Relaxed structures from a DFT study of SiO adsorbed on Ni-terminated δ-Ni2Si(100) (axes b < a < c)

They can include metastable forms and reference structures, such as a clean host or a free molecule. Learned potentials proposed many of the starting structures, and made any amorphous part.

A slab (Ni48OSi25), relaxed in rev-vdW-DF2 with the first 32 atoms held:
74
Lattice="10.2355 0 0 -0.551 10.2207 0 0 0 22.5" pbc="T T F"
Ni 0.311 1.679 6
Ni 7.85 4.234 6
Ni 5.154 6.789 6
Ni 2.457 9.344 6
Ni 4.737 0.949 6.646
Ni 2.041 3.504 6.646
Ni 9.58 6.059 6.646
Ni 6.883 8.614 6.646
Si 9.008 0.055 6.872
Si 6.311 2.61 6.872
Si 3.615 5.165 6.872
Si 0.918 7.72 6.872
Si 2.542 1.332 7.232
Si -0.155 3.887 7.232
Si 7.384 6.443 7.232
Si 4.687 8.998 7.232
Ni 8.507 2.226 7.459
Ni 5.81 4.782 7.459
Ni 3.114 7.337 7.459
Ni 0.417 9.892 7.459
Ni 6.777 0.401 8.104
Ni 4.081 2.956 8.104
Ni 1.384 5.511 8.104
Ni 8.923 8.067 8.104
Ni 0.762 2.154 8.508
Ni 8.3 4.709 8.508
Ni 5.604 7.264 8.508
Ni 2.907 9.819 8.508
Ni 9.268 0.329 9.154
Ni 6.571 2.884 9.154
Ni 3.874 5.439 9.154
Ni 1.178 7.994 9.154
Si 2.298 3.77 9.253
Si 9.837 6.34 9.348
Si 7.141 8.887 9.342
Si 4.992 1.219 9.362
Si 8.742 2.457 9.784
Si 6.039 5.022 9.788
Si 3.332 7.579 9.795
Si 0.642 10.125 9.782
Ni 2.77 1.581 9.946
Ni 0.08 4.141 9.89
Ni 7.612 6.686 9.924
Ni 4.917 9.241 9.929
Ni 7.189 0.839 10.535
Ni 4.521 3.388 10.539
Ni 9.323 8.498 10.531
Ni 1.782 5.965 10.569
Ni 7.895 4.254 11.035
Ni 0.388 1.727 11.056
Ni 5.173 6.817 11.054
Ni 2.491 9.384 11.075
Ni 2.072 3.52 11.461
Ni 4.65 0.935 11.602
Ni 9.556 6.016 11.577
Ni 6.85 8.585 11.571
Ni 8.508 2.171 12.214
Si 6.286 2.521 12.18
Si -0.154 3.836 12.195
Ni 5.829 4.741 12.243
Si 3.613 5.13 12.168
Si 7.364 6.421 12.247
Ni 3.063 7.306 12.248
Ni 0.361 9.829 12.187
Si 2.428 1.323 12.332
Si 0.83 7.618 12.296
Si 4.656 8.978 12.252
Si 8.372 10.178 12.292
Ni 6.722 0.358 12.887
Ni 4.146 2.968 12.924
Ni 1.34 5.38 12.948
Ni 8.871 8.007 12.906
O 2.513 2.052 13.939
Si 2.34 3.77 14.122

A slab (Ni48OSi25), relaxed in rev-vdW-DF2 with the first 32 atoms held:
74
Lattice="10.2355 0 0 -0.551 10.2207 0 0 0 22.5" pbc="T T F"
Ni 0.311 1.679 6
Ni 7.85 4.234 6
Ni 5.154 6.789 6
Ni 2.457 9.344 6
Ni 4.737 0.949 6.646
Ni 2.041 3.504 6.646
Ni 9.58 6.059 6.646
Ni 6.883 8.614 6.646
Si 9.008 0.055 6.872
Si 6.311 2.61 6.872
Si 3.615 5.165 6.872
Si 0.918 7.72 6.872
Si 2.542 1.332 7.232
Si -0.155 3.887 7.232
Si 7.384 6.443 7.232
Si 4.687 8.998 7.232
Ni 8.507 2.226 7.459
Ni 5.81 4.782 7.459
Ni 3.114 7.337 7.459
Ni 0.417 9.892 7.459
Ni 6.777 0.401 8.104
Ni 4.081 2.956 8.104
Ni 1.384 5.511 8.104
Ni 8.923 8.067 8.104
Ni 0.762 2.154 8.508
Ni 8.3 4.709 8.508
Ni 5.604 7.264 8.508
Ni 2.907 9.819 8.508
Ni 9.268 0.329 9.154
Ni 6.571 2.884 9.154
Ni 3.874 5.439 9.154
Ni 1.178 7.994 9.154
Si 4.99 1.229 9.331
Si 2.3 3.778 9.348
Si 9.846 6.328 9.342
Si 7.141 8.884 9.306
Si 8.729 2.467 9.78
Si 6.034 5.018 9.787
Si 3.342 7.573 9.788
Si 0.647 10.129 9.785
Ni 2.776 1.58 9.926
Ni 0.079 4.134 9.935
Ni 7.621 6.685 9.908
Ni 4.922 9.249 9.899
Ni 4.499 3.4 10.543
Ni 1.81 5.952 10.542
Ni 7.163 0.848 10.583
Ni 9.344 8.495 10.552
Ni 0.354 1.718 11.041
Ni 7.888 4.281 11.039
Ni 2.487 9.376 11.046
Ni 5.194 6.818 11.057
Ni 6.848 8.585 11.526
Ni 4.724 0.923 11.566
Ni 2.022 3.481 11.579
Ni 9.562 6.05 11.579
Si 8.971 0.025 12.008
Ni 8.484 2.224 12.21
Ni 5.787 4.743 12.232
Si 7.369 6.408 12.223
Ni 3.093 7.297 12.228
Si 4.643 8.984 12.192
Ni 0.399 9.861 12.241
Si 2.53 1.31 12.251
Si 6.238 2.526 12.264
Si -0.164 3.882 12.262
Si 3.55 5.083 12.289
Si 0.865 7.646 12.26
Ni 4.044 2.906 12.905
Ni 1.353 5.471 12.909
Ni 8.861 8.041 12.934
Ni 6.745 0.336 12.991
Si 7.681 9.013 14.405
O 6.476 9.947 14.836

A slab (Ni48OSi25), relaxed in rev-vdW-DF2 with the first 32 atoms held:
74
Lattice="10.2355 0 0 -0.551 10.2207 0 0 0 22.5" pbc="T T F"
Ni 0.311 1.679 6
Ni 7.85 4.234 6
Ni 5.154 6.789 6
Ni 2.457 9.344 6
Ni 4.737 0.949 6.646
Ni 2.041 3.504 6.646
Ni 9.58 6.059 6.646
Ni 6.883 8.614 6.646
Si 9.008 0.055 6.872
Si 6.311 2.61 6.872
Si 3.615 5.165 6.872
Si 0.918 7.72 6.872
Si 2.542 1.332 7.232
Si -0.155 3.887 7.232
Si 7.384 6.443 7.232
Si 4.687 8.998 7.232
Ni 8.507 2.226 7.459
Ni 5.81 4.782 7.459
Ni 3.114 7.337 7.459
Ni 0.417 9.892 7.459
Ni 6.777 0.401 8.104
Ni 4.081 2.956 8.104
Ni 1.384 5.511 8.104
Ni 8.923 8.067 8.104
Ni 0.762 2.154 8.508
Ni 8.3 4.709 8.508
Ni 5.604 7.264 8.508
Ni 2.907 9.819 8.508
Ni 9.268 0.329 9.154
Ni 6.571 2.884 9.154
Ni 3.874 5.439 9.154
Ni 1.178 7.994 9.154
Si 4.992 1.221 9.305
Si 2.295 3.784 9.342
Si 9.84 6.333 9.348
Si 7.149 8.882 9.331
Si 8.735 2.461 9.78
Si 6.035 5.023 9.785
Si 3.337 7.577 9.788
Si 0.64 10.128 9.787
Ni 2.772 1.581 9.909
Ni 0.078 4.134 9.935
Ni 7.619 6.689 9.925
Ni 4.925 9.245 9.899
Ni 1.801 5.961 10.542
Ni 9.344 8.507 10.543
Ni 7.202 0.81 10.584
Ni 4.486 3.398 10.551
Ni 0.356 1.72 11.039
Ni 7.886 4.279 11.041
Ni 5.183 6.82 11.046
Ni 2.483 9.386 11.058
Ni 4.709 0.912 11.524
Ni 2.033 3.487 11.578
Ni 9.557 6.039 11.578
Ni 6.858 8.599 11.566
Si 6.284 2.571 12.011
Si 2.508 1.316 12.223
Ni 8.506 2.203 12.21
Ni 5.779 4.761 12.24
Ni 3.074 7.314 12.229
Si 4.675 8.953 12.19
Ni 0.379 9.867 12.232
Si -0.16 3.877 12.262
Si 3.543 5.108 12.262
Si 7.361 6.428 12.25
Si 0.839 7.651 12.289
Si 8.376 10.197 12.263
Ni 4.055 2.895 12.934
Ni 1.344 5.478 12.909
Ni 8.873 8.027 12.905
Ni 6.711 0.364 12.991
Si 5.101 1.764 14.394
O 6.085 0.605 14.836

A slab (Ni48OSi25), relaxed in rev-vdW-DF2 with the first 32 atoms held:
74
Lattice="10.2355 0 0 -0.551 10.2207 0 0 0 22.5" pbc="T T F"
Ni 0.311 1.679 6
Ni 7.85 4.234 6
Ni 5.154 6.789 6
Ni 2.457 9.344 6
Ni 4.737 0.949 6.646
Ni 2.041 3.504 6.646
Ni 9.58 6.059 6.646
Ni 6.883 8.614 6.646
Si 9.008 0.055 6.872
Si 6.311 2.61 6.872
Si 3.615 5.165 6.872
Si 0.918 7.72 6.872
Si 2.542 1.332 7.232
Si -0.155 3.887 7.232
Si 7.384 6.443 7.232
Si 4.687 8.998 7.232
Ni 8.507 2.226 7.459
Ni 5.81 4.782 7.459
Ni 3.114 7.337 7.459
Ni 0.417 9.892 7.459
Ni 6.777 0.401 8.104
Ni 4.081 2.956 8.104
Ni 1.384 5.511 8.104
Ni 8.923 8.067 8.104
Ni 0.762 2.154 8.508
Ni 8.3 4.709 8.508
Ni 5.604 7.264 8.508
Ni 2.907 9.819 8.508
Ni 9.268 0.329 9.154
Ni 6.571 2.884 9.154
Ni 3.874 5.439 9.154
Ni 1.178 7.994 9.154
Si 9.843 6.328 9.333
Si 7.141 8.885 9.338
Si 4.99 1.221 9.364
Si 2.299 3.786 9.39
Si 8.738 2.469 9.757
Si 6.063 5.026 9.769
Si 3.346 7.569 9.788
Si 0.641 10.155 9.79
Ni 2.776 1.6 9.947
Ni 7.631 6.696 9.935
Ni 4.909 9.226 9.929
Ni 0.079 4.137 9.978
Ni 7.168 0.801 10.496
Ni 1.806 5.956 10.53
Ni 9.351 8.519 10.53
Ni 4.553 3.458 10.589
Ni 7.945 4.314 10.999
Ni 2.455 9.363 11.032
Ni 0.312 1.755 11.076
Ni 5.216 6.754 11.061
Ni 4.647 0.853 11.594
Ni 1.97 3.493 11.642
Ni 9.614 6.088 11.57
Ni 6.862 8.59 11.566
Ni 8.385 2.172 12.107
Si 6.125 2.424 12.21
Ni 3.12 7.311 12.197
Ni 0.375 9.889 12.223
Si 2.483 1.333 12.276
Si 3.587 5.084 12.259
Si 7.401 6.469 12.267
Si 0.882 7.702 12.305
Si 4.69 8.944 12.267
Si 8.383 10.202 12.268
Si -0.149 3.959 12.448
Ni 5.85 4.747 12.428
Ni 6.733 0.329 12.9
Ni 4.013 2.902 12.926
Ni 1.437 5.564 12.891
Ni 8.908 8.057 12.905
Si 7.675 3.964 13.38
O 9.236 3.975 13.992

A slab (Ni48OSi25), relaxed in rev-vdW-DF2 with the first 32 atoms held:
74
Lattice="10.2355 0 0 -0.551 10.2207 0 0 0 22.5" pbc="T T F"
Ni 0.311 1.679 6
Ni 7.85 4.234 6
Ni 5.154 6.789 6
Ni 2.457 9.344 6
Ni 4.737 0.949 6.646
Ni 2.041 3.504 6.646
Ni 9.58 6.059 6.646
Ni 6.883 8.614 6.646
Si 9.008 0.055 6.872
Si 6.311 2.61 6.872
Si 3.615 5.165 6.872
Si 0.918 7.72 6.872
Si 2.542 1.332 7.232
Si -0.155 3.887 7.232
Si 7.384 6.443 7.232
Si 4.687 8.998 7.232
Ni 8.507 2.226 7.459
Ni 5.81 4.782 7.459
Ni 3.114 7.337 7.459
Ni 0.417 9.892 7.459
Ni 6.777 0.401 8.104
Ni 4.081 2.956 8.104
Ni 1.384 5.511 8.104
Ni 8.923 8.067 8.104
Ni 0.762 2.154 8.508
Ni 8.3 4.709 8.508
Ni 5.604 7.264 8.508
Ni 2.907 9.819 8.508
Ni 9.268 0.329 9.154
Ni 6.571 2.884 9.154
Ni 3.874 5.439 9.154
Ni 1.178 7.994 9.154
Si 4.971 1.196 9.199
Si 2.284 3.788 9.383
Si 9.841 6.335 9.388
Si 7.153 8.873 9.383
Si 8.762 2.478 9.75
Si 6.048 5.05 9.75
Si 3.351 7.562 9.811
Si 0.629 10.141 9.811
Ni 2.76 1.588 9.912
Ni 4.931 9.229 9.912
Ni 0.09 4.139 9.97
Ni 7.622 6.7 9.969
Ni 1.795 5.947 10.546
Ni 9.336 8.501 10.546
Ni 7.325 0.774 10.579
Ni 4.424 3.524 10.58
Ni 7.912 4.299 10.967
Ni 0.26 1.745 11.101
Ni 5.223 6.741 11.101
Ni 2.455 9.342 11.079
Ni 4.685 0.893 11.378
Si 6.292 2.59 11.518
Ni 9.562 6.04 11.629
Ni 2.08 3.434 11.655
Ni 6.811 8.65 11.655
Ni 3.108 7.26 12.222
Ni 0.341 9.882 12.222
Si 2.545 1.274 12.254
Si -0.146 3.866 12.315
Si 7.362 6.45 12.315
Si 0.865 7.664 12.31
Si 4.629 8.998 12.254
Si 8.867 0.052 12.355
Si 3.62 5.024 12.355
Ni 8.384 2.299 12.457
Ni 5.889 4.662 12.457
Ni 1.391 5.469 12.908
Ni 8.88 8.072 12.908
Ni 6.521 0.598 12.966
Ni 4.291 2.711 12.966
Si 6.72 3.04 13.98
O 5.59 1.85 14.302
